Relaxed structures from a DFT study of a single Ir adatom on Ir(111) with Ag in a quarter of its top layer

They can include metastable forms and reference structures, such as a clean host or a free molecule. Learned potentials proposed many of the starting structures, and made any amorphous part.

A clean slab (Ag4Ir60), relaxed in r2SCAN+rVV10 with the first 32 atoms held:
64
Lattice="10.8442 0 0 5.4221 9.3913 0 0 0 22.1" pbc="T T F"
Ir 1.355 0.783 2
Ir 4.067 0.783 2
Ir 6.778 0.783 2
Ir 9.489 0.783 2
Ir 2.711 3.13 2
Ir 5.422 3.13 2
Ir 8.133 3.13 2
Ir 10.844 3.13 2
Ir 4.067 5.478 2
Ir 6.778 5.478 2
Ir 9.489 5.478 2
Ir 12.2 5.478 2
Ir 5.422 7.826 2
Ir 8.133 7.826 2
Ir 10.844 7.826 2
Ir 13.555 7.826 2
Ir 2.711 1.565 4.214
Ir 5.422 1.565 4.214
Ir 8.133 1.565 4.214
Ir 10.844 1.565 4.214
Ir 4.067 3.913 4.214
Ir 6.778 3.913 4.214
Ir 9.489 3.913 4.214
Ir 12.2 3.913 4.214
Ir 5.422 6.261 4.214
Ir 8.133 6.261 4.214
Ir 10.844 6.261 4.214
Ir 13.555 6.261 4.214
Ir 6.778 8.609 4.214
Ir 9.489 8.609 4.214
Ir 12.2 8.609 4.214
Ir 14.911 8.609 4.214
Ir 0.002 0.001 6.383
Ir 2.709 0.001 6.383
Ir 5.424 0.001 6.383
Ir 8.131 0.001 6.383
Ir 1.355 2.345 6.383
Ir 4.067 2.348 6.407
Ir 6.778 2.345 6.383
Ir 9.489 2.348 6.407
Ir 2.713 4.697 6.383
Ir 5.42 4.697 6.383
Ir 8.135 4.697 6.383
Ir 10.842 4.697 6.383
Ir 4.067 7.041 6.383
Ir 6.778 7.043 6.407
Ir 9.489 7.041 6.383
Ir 12.2 7.043 6.407
Ir 4.067 0.78 8.553
Ir 9.489 0.78 8.553
Ir 2.709 3.132 8.553
Ir 5.425 3.132 8.553
Ir 8.131 3.132 8.553
Ir 10.847 3.132 8.553
Ir 6.778 5.475 8.553
Ir 12.2 5.475 8.553
Ir 5.42 7.828 8.553
Ir 8.136 7.828 8.553
Ir 10.842 7.828 8.553
Ir 13.558 7.828 8.553
Ag 1.355 0.783 9.006
Ag 6.778 0.783 9.006
Ag 4.067 5.478 9.006
Ag 9.489 5.478 9.006

A clean slab (Ag4Ir60), relaxed in PBEsol with the first 32 atoms held:
64
Lattice="10.834 0 0 5.417 9.3825 0 0 0 22.0792" pbc="T T F"
Ir 1.354 0.782 1.998
Ir 4.063 0.782 1.998
Ir 6.771 0.782 1.998
Ir 9.48 0.782 1.998
Ir 2.708 3.127 1.998
Ir 5.417 3.127 1.998
Ir 8.126 3.127 1.998
Ir 10.834 3.127 1.998
Ir 4.063 5.473 1.998
Ir 6.771 5.473 1.998
Ir 9.48 5.473 1.998
Ir 12.188 5.473 1.998
Ir 5.417 7.819 1.998
Ir 8.126 7.819 1.998
Ir 10.834 7.819 1.998
Ir 13.543 7.819 1.998
Ir 2.708 1.564 4.21
Ir 5.417 1.564 4.21
Ir 8.126 1.564 4.21
Ir 10.834 1.564 4.21
Ir 4.063 3.909 4.21
Ir 6.771 3.909 4.21
Ir 9.48 3.909 4.21
Ir 12.188 3.909 4.21
Ir 5.417 6.255 4.21
Ir 8.126 6.255 4.21
Ir 10.834 6.255 4.21
Ir 13.543 6.255 4.21
Ir 6.771 8.601 4.21
Ir 9.48 8.601 4.21
Ir 12.188 8.601 4.21
Ir 14.897 8.601 4.21
Ir 0.001 0.001 6.376
Ir 2.707 0.001 6.376
Ir 5.418 0.001 6.376
Ir 8.124 0.001 6.376
Ir 1.354 2.344 6.376
Ir 4.063 2.346 6.4
Ir 6.771 2.344 6.376
Ir 9.48 2.346 6.4
Ir 2.71 4.692 6.376
Ir 5.416 4.692 6.376
Ir 8.127 4.692 6.376
Ir 10.833 4.692 6.376
Ir 4.063 7.036 6.376
Ir 6.771 7.037 6.4
Ir 9.48 7.036 6.376
Ir 12.188 7.037 6.4
Ir 4.063 0.78 8.545
Ir 9.48 0.78 8.545
Ir 2.707 3.128 8.545
Ir 5.419 3.128 8.545
Ir 8.124 3.128 8.545
Ir 10.836 3.128 8.545
Ir 6.771 5.471 8.545
Ir 12.188 5.471 8.545
Ir 5.415 7.82 8.545
Ir 8.127 7.82 8.545
Ir 10.832 7.82 8.545
Ir 13.544 7.82 8.545
Ag 1.354 0.782 8.943
Ag 6.771 0.782 8.943
Ag 4.063 5.473 8.943
Ag 9.48 5.473 8.943

A clean slab (Ag4Ir60), relaxed in RPBE with the first 32 atoms held:
64
Lattice="10.9924 0 0 5.4962 9.5197 0 0 0 22.4021" pbc="T T F"
Ir 1.374 0.793 2.027
Ir 4.122 0.793 2.027
Ir 6.87 0.793 2.027
Ir 9.618 0.793 2.027
Ir 2.748 3.173 2.027
Ir 5.496 3.173 2.027
Ir 8.244 3.173 2.027
Ir 10.992 3.173 2.027
Ir 4.122 5.553 2.027
Ir 6.87 5.553 2.027
Ir 9.618 5.553 2.027
Ir 12.366 5.553 2.027
Ir 5.496 7.933 2.027
Ir 8.244 7.933 2.027
Ir 10.992 7.933 2.027
Ir 13.741 7.933 2.027
Ir 2.748 1.587 4.271
Ir 5.496 1.587 4.271
Ir 8.244 1.587 4.271
Ir 10.992 1.587 4.271
Ir 4.122 3.967 4.271
Ir 6.87 3.967 4.271
Ir 9.618 3.967 4.271
Ir 12.367 3.967 4.271
Ir 5.496 6.346 4.271
Ir 8.244 6.346 4.271
Ir 10.992 6.346 4.271
Ir 13.741 6.346 4.271
Ir 6.87 8.726 4.271
Ir 9.618 8.726 4.271
Ir 12.366 8.726 4.271
Ir 15.115 8.726 4.271
Ir 0.004 0.002 6.469
Ir 2.745 0.002 6.469
Ir 5.5 0.002 6.469
Ir 8.241 0.002 6.469
Ir 1.374 2.376 6.469
Ir 4.122 2.38 6.494
Ir 6.87 2.376 6.469
Ir 9.618 2.38 6.494
Ir 2.752 4.762 6.469
Ir 5.493 4.762 6.469
Ir 8.248 4.762 6.469
Ir 10.989 4.762 6.469
Ir 4.122 7.136 6.469
Ir 6.87 7.14 6.494
Ir 9.618 7.136 6.469
Ir 12.367 7.14 6.494
Ir 4.122 0.789 8.664
Ir 9.618 0.789 8.664
Ir 2.744 3.175 8.664
Ir 5.5 3.175 8.664
Ir 8.241 3.175 8.664
Ir 10.996 3.175 8.664
Ir 6.87 5.549 8.664
Ir 12.367 5.549 8.664
Ir 5.493 7.935 8.664
Ir 8.248 7.935 8.664
Ir 10.989 7.935 8.664
Ir 13.744 7.935 8.664
Ag 1.374 0.793 9.204
Ag 6.87 0.793 9.204
Ag 4.122 5.553 9.204
Ag 9.618 5.553 9.204
